Relaxed structures: BiVO4

In BiVO4, one V atom in 8 was replaced by Mo, Hf or W. All runs used one cell of 48 atoms, in which the atoms and the lattice relaxed.

BiVO4 (Pnna), relaxed in r2SCAN:
{"group": "Pnna", "cell": {"a": 5.754, "b": 11.064, "c": 4.889}, "sites": [["Bi", "4c", 0.25, 0, 0.2214], ["O", "8e", 0.0849, 0.1023, 0.9021], ["O", "8e", 0.1485, 0.6969, 0.9909], ["V", "4d", 0.1734, 0.25, 0.75]]}

BiVO4 (Pnna), relaxed in PBEsol:
{"group": "Pnna", "cell": {"a": 5.735, "b": 11.01, "c": 4.857}, "sites": [["Bi", "4c", 0.25, 0, 0.227], ["O", "8e", 0.0839, 0.1023, 0.9021], ["O", "8e", 0.1486, 0.6963, 0.9932], ["V", "4d", 0.1714, 0.25, 0.75]]}

Mo substituting for V in BiVO4 (Pnna), 1 in 8, spin-polarized, relaxed in r2SCAN:
{"group": "C2", "cell": {"a": 9.765, "b": 11.437, "c": 11.181, "beta": 90.26}, "sites": [["Bi", "4c", 0.0117, 0.0026, 0.7524], ["Bi", "4c", 0.0183, 0.4964, 0.7485], ["Bi", "4c", 0.2313, 0.7522, 0.7499], ["Bi", "4c", 0.2444, 0.2516, 0.7576], ["Mo", "2b", 0, 0.2018, 0.5], ["O", "4c", 0.0707, 0.833, 0.8511], ["O", "4c", 0.0753, 0.6659, 0.6475], ["O", "4c", 0.0804, 0.331, 0.8541], ["O", "4c", 0.0834, 0.1694, 0.6514], ["O", "4c", 0.1195, 0.199, 0.0548], ["O", "4c", 0.1205, 0.7992, 0.4484], ["O", "4c", 0.122, 0.0546, 0.4444], ["O", "4c", 0.1224, 0.7013, 0.0498], ["O", "4c", 0.1255, 0.3018, 0.4473], ["O", "4c", 0.1271, 0.4492, 0.0538], ["O", "4c", 0.1317, 0.948, 0.0514], ["O", "4c", 0.1319, 0.5482, 0.4486], ["O", "4c", 0.1666, 0.9189, 0.6488], ["O", "4c", 0.1712, 0.5834, 0.854], ["O", "4c", 0.1758, 0.0834, 0.8542], ["O", "4c", 0.1831, 0.418, 0.6531], ["V", "2a", 0, 0.2883, 0], ["V", "2a", 0, 0.7912, 0], ["V", "2b", 0, 0.7097, 0.5], ["V", "4c", 0.2471, 0.9591, 0.5005], ["V", "4c", 0.2474, 0.5384, 0.0004]]}

Mo substituting for V in BiVO4 (Pnna), 1 in 8, spin-polarized, relaxed in PBEsol:
{"group": "C2", "cell": {"a": 9.709, "b": 11.397, "c": 11.107, "beta": 90.07}, "sites": [["Bi", "4c", 0.0096, 0.0023, 0.754], ["Bi", "4c", 0.0148, 0.4963, 0.7489], ["Bi", "4c", 0.2347, 0.7515, 0.7493], ["Bi", "4c", 0.2473, 0.2514, 0.757], ["Mo", "2b", 0, 0.2019, 0.5], ["O", "4c", 0.0715, 0.8334, 0.8508], ["O", "4c", 0.0752, 0.6654, 0.6474], ["O", "4c", 0.0806, 0.3316, 0.854], ["O", "4c", 0.0832, 0.1692, 0.6516], ["O", "4c", 0.1204, 0.1984, 0.0558], ["O", "4c", 0.1215, 0.7999, 0.447], ["O", "4c", 0.1229, 0.0548, 0.4448], ["O", "4c", 0.1233, 0.7006, 0.0505], ["O", "4c", 0.1259, 0.4489, 0.0545], ["O", "4c", 0.1267, 0.3028, 0.4458], ["O", "4c", 0.1302, 0.9478, 0.0525], ["O", "4c", 0.1306, 0.5488, 0.4476], ["O", "4c", 0.1673, 0.9186, 0.6477], ["O", "4c", 0.1716, 0.5832, 0.8532], ["O", "4c", 0.1762, 0.0834, 0.8539], ["O", "4c", 0.1818, 0.4174, 0.651], ["V", "2a", 0, 0.2888, 0], ["V", "2a", 0, 0.7919, 0], ["V", "2b", 0, 0.7094, 0.5], ["V", "4c", 0.2472, 0.5392, 0.0002], ["V", "4c", 0.2474, 0.9591, 0.5005]]}

Hf substituting for V in BiVO4 (Pnna), 1 in 8, relaxed in r2SCAN:
{"group": "C2", "cell": {"a": 9.826, "b": 11.474, "c": 11.166, "beta": 90.55}, "sites": [["Bi", "4c", 0.0109, 0.7433, 0.7401], ["Bi", "4c", 0.019, 0.2525, 0.7504], ["Bi", "4c", 0.2321, 0.992, 0.7595], ["Bi", "4c", 0.2414, 0.501, 0.743], ["Hf", "2a", 0, 0.5493, 0], ["O", "4c", 0.0693, 0.9155, 0.6477], ["O", "4c", 0.0785, 0.085, 0.8543], ["O", "4c", 0.0814, 0.5824, 0.8366], ["O", "4c", 0.0846, 0.4142, 0.6435], ["O", "4c", 0.1146, 0.5493, 0.4406], ["O", "4c", 0.1192, 0.9526, 0.0539], ["O", "4c", 0.123, 0.0504, 0.453], ["O", "4c", 0.125, 0.299, 0.4459], ["O", "4c", 0.1302, 0.7044, 0.0524], ["O", "4c", 0.1315, 0.2013, 0.0554], ["O", "4c", 0.1326, 0.8016, 0.4497], ["O", "4c", 0.1391, 0.4412, 0.0692], ["O", "4c", 0.1612, 0.8295, 0.8489], ["O", "4c", 0.1699, 0.3387, 0.8578], ["O", "4c", 0.1768, 0.1693, 0.6509], ["O", "4c", 0.1769, 0.6661, 0.6413], ["V", "2a", 0, 0.0406, 0], ["V", "2b", 0, 0.4593, 0.5], ["V", "2b", 0, 0.9609, 0.5], ["V", "4c", 0.2451, 0.2113, 0.5022], ["V", "4c", 0.2463, 0.2944, 0.0047]]}

Hf substituting for V in BiVO4 (Pnna), 1 in 8, relaxed in PBEsol:
{"group": "C2", "cell": {"a": 9.784, "b": 11.444, "c": 11.086, "beta": 90.34}, "sites": [["Bi", "4c", 0.008, 0.7418, 0.741], ["Bi", "4c", 0.0163, 0.2545, 0.7521], ["Bi", "4c", 0.2322, 0.9927, 0.7568], ["Bi", "4c", 0.2453, 0.5007, 0.7427], ["Hf", "2a", 0, 0.5472, 0], ["O", "4c", 0.0668, 0.9149, 0.6485], ["O", "4c", 0.0773, 0.0861, 0.8541], ["O", "4c", 0.0831, 0.5824, 0.8372], ["O", "4c", 0.0863, 0.414, 0.6427], ["O", "4c", 0.1145, 0.5499, 0.4381], ["O", "4c", 0.1206, 0.9524, 0.0537], ["O", "4c", 0.1235, 0.3, 0.4438], ["O", "4c", 0.1245, 0.0504, 0.4537], ["O", "4c", 0.1285, 0.7036, 0.0543], ["O", "4c", 0.1317, 0.2006, 0.0559], ["O", "4c", 0.133, 0.8027, 0.4496], ["O", "4c", 0.1377, 0.4391, 0.0724], ["O", "4c", 0.1598, 0.8295, 0.8494], ["O", "4c", 0.171, 0.3401, 0.8585], ["O", "4c", 0.1756, 0.1692, 0.6509], ["O", "4c", 0.1772, 0.6655, 0.6407], ["V", "2a", 0, 0.0412, 0], ["V", "2b", 0, 0.4588, 0.5], ["V", "2b", 0, 0.9598, 0.5], ["V", "4c", 0.2441, 0.2117, 0.5019], ["V", "4c", 0.248, 0.2946, 0.0052]]}

W substituting for V in BiVO4 (Pnna), 1 in 8, spin-polarized, relaxed in r2SCAN:
{"group": "C2", "cell": {"a": 9.755, "b": 11.411, "c": 11.205, "beta": 90.24}, "sites": [["Bi", "4c", 0.0109, 0.0023, 0.7533], ["Bi", "4c", 0.0189, 0.4963, 0.7487], ["Bi", "4c", 0.2315, 0.7527, 0.7492], ["Bi", "4c", 0.2448, 0.2515, 0.7583], ["O", "4c", 0.0705, 0.833, 0.8512], ["O", "4c", 0.0757, 0.6657, 0.6472], ["O", "4c", 0.0812, 0.3314, 0.8546], ["O", "4c", 0.0822, 0.1706, 0.6527], ["O", "4c", 0.1193, 0.199, 0.0549], ["O", "4c", 0.1203, 0.7992, 0.4482], ["O", "4c", 0.1207, 0.0557, 0.4453], ["O", "4c", 0.1227, 0.7013, 0.0496], ["O", "4c", 0.126, 0.3015, 0.448], ["O", "4c", 0.127, 0.4495, 0.0539], ["O", "4c", 0.1317, 0.948, 0.0514], ["O", "4c", 0.1317, 0.5474, 0.4486], ["O", "4c", 0.1659, 0.919, 0.6491], ["O", "4c", 0.1711, 0.5837, 0.8543], ["O", "4c", 0.1753, 0.0834, 0.8546], ["O", "4c", 0.1846, 0.4187, 0.654], ["V", "2a", 0, 0.2884, 0], ["V", "2a", 0, 0.7913, 0], ["V", "2b", 0, 0.7096, 0.5], ["V", "4c", 0.2473, 0.5387, 0.0003], ["V", "4c", 0.2482, 0.9575, 0.5012], ["W", "2b", 0, 0.1987, 0.5]]}

W substituting for V in BiVO4 (Pnna), 1 in 8, spin-polarized, relaxed in PBEsol:
{"group": "C2", "cell": {"a": 9.701, "b": 11.37, "c": 11.138, "beta": 90.09}, "sites": [["Bi", "4c", 0.0084, 0.0022, 0.7544], ["Bi", "4c", 0.0161, 0.496, 0.749], ["Bi", "4c", 0.2346, 0.752, 0.7488], ["Bi", "4c", 0.2481, 0.2517, 0.7579], ["O", "4c", 0.071, 0.8332, 0.8509], ["O", "4c", 0.0758, 0.6651, 0.6471], ["O", "4c", 0.0816, 0.3319, 0.8547], ["O", "4c", 0.0823, 0.1705, 0.6529], ["O", "4c", 0.1202, 0.1986, 0.056], ["O", "4c", 0.1212, 0.7991, 0.4471], ["O", "4c", 0.1216, 0.056, 0.445], ["O", "4c", 0.1236, 0.7009, 0.05], ["O", "4c", 0.1257, 0.4493, 0.0548], ["O", "4c", 0.1271, 0.3027, 0.4469], ["O", "4c", 0.1303, 0.9477, 0.0523], ["O", "4c", 0.1305, 0.5481, 0.4476], ["O", "4c", 0.1662, 0.9188, 0.6481], ["O", "4c", 0.1715, 0.5838, 0.8538], ["O", "4c", 0.1755, 0.0837, 0.8544], ["O", "4c", 0.1844, 0.4181, 0.6528], ["V", "2a", 0, 0.2891, 0], ["V", "2a", 0, 0.7922, 0], ["V", "2b", 0, 0.7085, 0.5], ["V", "4c", 0.2472, 0.5396, 0.0003], ["V", "4c", 0.2485, 0.9572, 0.5014], ["W", "2b", 0, 0.1984, 0.5]]}
